Relaxed structures: FePd3Cu

Films of FePd3Cu with (100) faces were cut to different thicknesses. Each has the bulk's composition, and bare surfaces. Indices refer to the conventional cell of the ordered crystal (Cmcm). On the tetragonal axes of the simpler crystal in which Fe and Cu aren't told apart, (100) is of the type {110}. The in-plane lattice was held at the bulk's, and all atoms relaxed.

The (100) surface of FePd3Cu (Cmcm), 3.9 Å film, spin-polarized, relaxed in r2SCAN:
20
Lattice="17.7857 0 0 0 3.9315 0 0 0 14.9427" pbc="T T F"
Pd 1.006 0.983 6.388
Cu 15.01 0.983 6.394
Cu 2.776 2.949 6.394
Pd 16.78 2.949 6.388
Pd 4.574 0.983 6.474
Pd 13.212 2.949 6.474
Pd 7.826 0.983 6.642
Pd 9.96 2.949 6.642
Fe 11.569 0.983 6.76
Fe 6.217 2.949 6.76
Fe 2.676 0.983 8.182
Fe 15.109 2.949 8.182
Pd 16.719 0.983 8.3
Pd 1.067 2.949 8.3
Cu 6.117 0.983 8.549
Pd 13.467 0.983 8.468
Pd 4.319 2.949 8.468
Cu 11.668 2.949 8.549
Pd 9.898 0.983 8.555
Pd 7.887 2.949 8.555

The (100) surface of FePd3Cu (Cmcm), 3.9 Å film, spin-polarized, relaxed in PBEsol:
20
Lattice="17.8895 0 0 0 3.8707 0 0 0 14.9427" pbc="T T F"
Pd 0.985 0.968 6.339
Pd 16.904 2.903 6.339
Cu 15.099 0.968 6.38
Cu 2.79 2.903 6.38
Pd 4.63 0.968 6.492
Pd 13.26 2.903 6.492
Pd 7.895 0.968 6.706
Pd 9.994 2.903 6.706
Fe 11.621 0.968 6.844
Fe 6.269 2.903 6.844
Fe 2.676 0.968 8.098
Fe 15.214 2.903 8.098
Pd 16.84 0.968 8.237
Pd 1.05 2.903 8.237
Pd 13.575 0.968 8.451
Pd 4.315 2.903 8.451
Cu 6.154 0.968 8.563
Pd 9.93 0.968 8.604
Pd 7.96 2.903 8.604
Cu 11.735 2.903 8.563

The (100) surface of FePd3Cu (Cmcm), 3.9 Å film, spin-polarized, relaxed in r2SCAN+rVV10:
20
Lattice="17.7298 0 0 0 3.9122 0 0 0 14.9427" pbc="T T F"
Pd 1.003 0.978 6.391
Cu 14.966 0.978 6.401
Cu 2.764 2.934 6.401
Pd 16.727 2.934 6.391
Pd 4.553 0.978 6.474
Pd 13.176 2.934 6.474
Pd 7.808 0.978 6.638
Pd 9.921 2.934 6.638
Fe 11.531 0.978 6.75
Fe 6.198 2.934 6.75
Fe 2.666 0.978 8.192
Fe 15.063 2.934 8.192
Pd 16.673 0.978 8.305
Pd 1.056 2.934 8.305
Cu 6.101 0.978 8.542
Pd 13.418 0.978 8.469
Pd 4.312 2.934 8.469
Cu 11.629 2.934 8.542
Pd 9.868 0.978 8.552
Pd 7.862 2.934 8.552

The (100) surface of FePd3Cu (Cmcm), 5.8 Å film, spin-polarized, relaxed in r2SCAN:
30
Lattice="17.7857 0 0 0 3.9315 0 0 0 16.8854" pbc="T T F"
Pd 1.053 0.983 6.521
Pd 4.506 0.983 6.472
Pd 7.821 0.983 6.452
Cu 15.044 0.983 6.508
Cu 2.742 2.949 6.508
Pd 9.964 2.949 6.452
Pd 13.28 2.949 6.472
Pd 16.733 2.949 6.521
Fe 11.58 0.983 6.57
Fe 6.205 2.949 6.57
Fe 2.678 0.983 8.443
Cu 6.203 0.983 8.443
Pd 9.87 0.983 8.443
Pd 13.334 0.983 8.443
Pd 16.778 0.983 8.443
Pd 1.008 2.949 8.443
Pd 4.452 2.949 8.443
Pd 7.915 2.949 8.443
Cu 11.583 2.949 8.443
Fe 15.108 2.949 8.443
Fe 11.58 0.983 10.316
Fe 6.205 2.949 10.316
Pd 1.053 0.983 10.364
Pd 4.506 0.983 10.413
Pd 7.821 0.983 10.433
Cu 15.044 0.983 10.377
Cu 2.742 2.949 10.377
Pd 9.964 2.949 10.433
Pd 13.28 2.949 10.413
Pd 16.733 2.949 10.364

The (100) surface of FePd3Cu (Cmcm), 5.8 Å film, spin-polarized, relaxed in PBEsol:
30
Lattice="17.8895 0 0 0 3.8707 0 0 0 16.8854" pbc="T T F"
Pd 4.546 0.968 6.496
Pd 7.886 0.968 6.473
Pd 10.004 2.903 6.473
Pd 13.343 2.903 6.496
Pd 1.03 0.968 6.552
Fe 11.638 0.968 6.611
Cu 15.135 0.968 6.564
Cu 2.754 2.903 6.564
Fe 6.251 2.903 6.611
Pd 16.859 2.903 6.552
Fe 2.71 0.968 8.443
Cu 6.252 0.968 8.443
Pd 9.908 0.968 8.443
Pd 13.394 0.968 8.443
Pd 16.889 0.968 8.443
Pd 1 2.903 8.443
Pd 4.496 2.903 8.443
Pd 7.982 2.903 8.443
Cu 11.637 2.903 8.443
Fe 15.179 2.903 8.443
Pd 1.03 0.968 10.334
Fe 11.638 0.968 10.275
Cu 15.135 0.968 10.321
Cu 2.754 2.903 10.321
Fe 6.251 2.903 10.275
Pd 16.859 2.903 10.334
Pd 4.546 0.968 10.39
Pd 7.886 0.968 10.412
Pd 10.004 2.903 10.412
Pd 13.343 2.903 10.39

The (100) surface of FePd3Cu (Cmcm), 5.8 Å film, spin-polarized, relaxed in r2SCAN+rVV10:
30
Lattice="17.7298 0 0 0 3.9122 0 0 0 16.8854" pbc="T T F"
Pd 1.044 0.978 6.525
Pd 4.49 0.978 6.475
Pd 7.804 0.978 6.458
Cu 14.998 0.978 6.512
Cu 2.732 2.934 6.512
Pd 9.926 2.934 6.458
Pd 13.24 2.934 6.475
Pd 16.686 2.934 6.525
Fe 11.543 0.978 6.567
Fe 6.187 2.934 6.567
Fe 2.672 0.978 8.443
Cu 6.183 0.978 8.443
Pd 9.839 0.978 8.443
Pd 13.29 0.978 8.443
Pd 16.727 0.978 8.443
Pd 1.003 2.934 8.443
Pd 4.44 2.934 8.443
Pd 7.89 2.934 8.443
Cu 11.546 2.934 8.443
Fe 15.058 2.934 8.443
Fe 11.543 0.978 10.318
Fe 6.187 2.934 10.318
Pd 1.044 0.978 10.361
Pd 4.49 0.978 10.41
Pd 7.804 0.978 10.427
Cu 14.998 0.978 10.374
Cu 2.732 2.934 10.374
Pd 9.926 2.934 10.427
Pd 13.24 2.934 10.41
Pd 16.686 2.934 10.361

The (100) surface of FePd3Cu (Cmcm), 7.8 Å film, spin-polarized, relaxed in r2SCAN:
40
Lattice="17.7857 0 0 0 3.9315 0 0 0 18.8281" pbc="T T F"
Pd 1.046 0.983 6.468
Pd 4.538 0.983 6.465
Pd 7.842 0.983 6.47
Cu 15.017 0.983 6.462
Cu 2.768 2.949 6.462
Pd 9.944 2.949 6.47
Pd 13.248 2.949 6.465
Pd 16.739 2.949 6.468
Fe 11.55 0.983 6.594
Fe 6.236 2.949 6.594
Fe 2.705 0.983 8.362
Pd 13.328 0.983 8.432
Pd 16.763 0.983 8.367
Pd 1.023 2.949 8.367
Pd 4.458 2.949 8.432
Fe 15.081 2.949 8.362
Cu 6.213 0.983 8.462
Pd 9.879 0.983 8.465
Pd 7.906 2.949 8.465
Cu 11.572 2.949 8.462
Pd 0.986 0.983 10.363
Pd 4.435 0.983 10.396
Cu 15.106 0.983 10.366
Cu 2.68 2.949 10.366
Pd 13.351 2.949 10.396
Pd 16.799 2.949 10.363
Pd 7.87 0.983 10.461
Fe 11.598 0.983 10.466
Fe 6.188 2.949 10.466
Pd 9.916 2.949 10.461
Fe 2.657 0.983 12.234
Fe 15.129 2.949 12.234
Cu 6.125 0.983 12.367
Pd 9.939 0.983 12.361
Pd 13.431 0.983 12.363
Pd 16.735 0.983 12.358
Pd 1.051 2.949 12.358
Pd 4.355 2.949 12.363
Pd 7.846 2.949 12.361
Cu 11.661 2.949 12.367

The (100) surface of FePd3Cu (Cmcm), 7.8 Å film, spin-polarized, relaxed in PBEsol:
40
Lattice="17.8895 0 0 0 3.8707 0 0 0 18.8281" pbc="T T F"
Pd 1.031 0.968 6.486
Pd 4.594 0.968 6.507
Pd 7.905 0.968 6.531
Cu 15.104 0.968 6.525
Cu 2.786 2.903 6.525
Pd 9.985 2.903 6.531
Pd 13.296 2.903 6.507
Pd 16.859 2.903 6.486
Fe 11.604 0.968 6.664
Fe 6.286 2.903 6.664
Fe 2.727 0.968 8.352
Pd 13.396 0.968 8.448
Pd 16.88 0.968 8.365
Pd 1.009 2.903 8.365
Pd 4.493 2.903 8.448
Fe 15.163 2.903 8.352
Cu 6.257 0.968 8.499
Pd 9.919 0.968 8.502
Pd 7.971 2.903 8.502
Cu 11.633 2.903 8.499
Pd 0.974 0.968 10.327
Cu 15.201 0.968 10.329
Cu 2.688 2.903 10.329
Pd 16.915 2.903 10.327
Pd 4.451 0.968 10.38
Pd 13.438 2.903 10.38
Pd 7.935 0.968 10.464
Fe 11.671 0.968 10.476
Fe 6.218 2.903 10.476
Pd 9.954 2.903 10.464
Fe 2.659 0.968 12.164
Fe 15.231 2.903 12.164
Cu 6.159 0.968 12.303
Pd 9.976 0.968 12.342
Pd 13.538 0.968 12.321
Pd 16.85 0.968 12.297
Pd 1.04 2.903 12.297
Pd 4.351 2.903 12.321
Pd 7.914 2.903 12.342
Cu 11.73 2.903 12.303

The (100) surface of FePd3Cu (Cmcm), 7.8 Å film, spin-polarized, relaxed in r2SCAN+rVV10:
40
Lattice="17.7298 0 0 0 3.9122 0 0 0 18.8281" pbc="T T F"
Pd 1.038 0.978 6.476
Pd 4.52 0.978 6.47
Pd 7.823 0.978 6.479
Cu 14.975 0.978 6.47
Cu 2.755 2.934 6.47
Pd 9.906 2.934 6.479
Pd 13.21 2.934 6.47
Pd 16.692 2.934 6.476
Fe 11.514 0.978 6.594
Fe 6.216 2.934 6.594
Fe 2.696 0.978 8.367
Pd 13.286 0.978 8.435
Pd 16.713 0.978 8.375
Pd 1.017 2.934 8.375
Pd 4.444 2.934 8.435
Fe 15.033 2.934 8.367
Cu 6.192 0.978 8.464
Pd 9.848 0.978 8.467
Pd 7.882 2.934 8.467
Cu 11.537 2.934 8.464
Pd 0.983 0.978 10.361
Pd 4.421 0.978 10.393
Cu 15.057 0.978 10.364
Cu 2.673 2.934 10.364
Pd 13.309 2.934 10.393
Pd 16.747 2.934 10.361
Pd 7.848 0.978 10.453
Fe 11.561 0.978 10.461
Fe 6.168 2.934 10.461
Pd 9.882 2.934 10.453
Fe 2.649 0.978 12.234
Fe 15.081 2.934 12.234
Pd 16.688 0.978 12.35
Pd 1.042 2.934 12.35
Cu 6.11 0.978 12.358
Pd 9.903 0.978 12.352
Pd 13.385 0.978 12.358
Pd 4.345 2.934 12.358
Pd 7.827 2.934 12.352
Cu 11.62 2.934 12.358
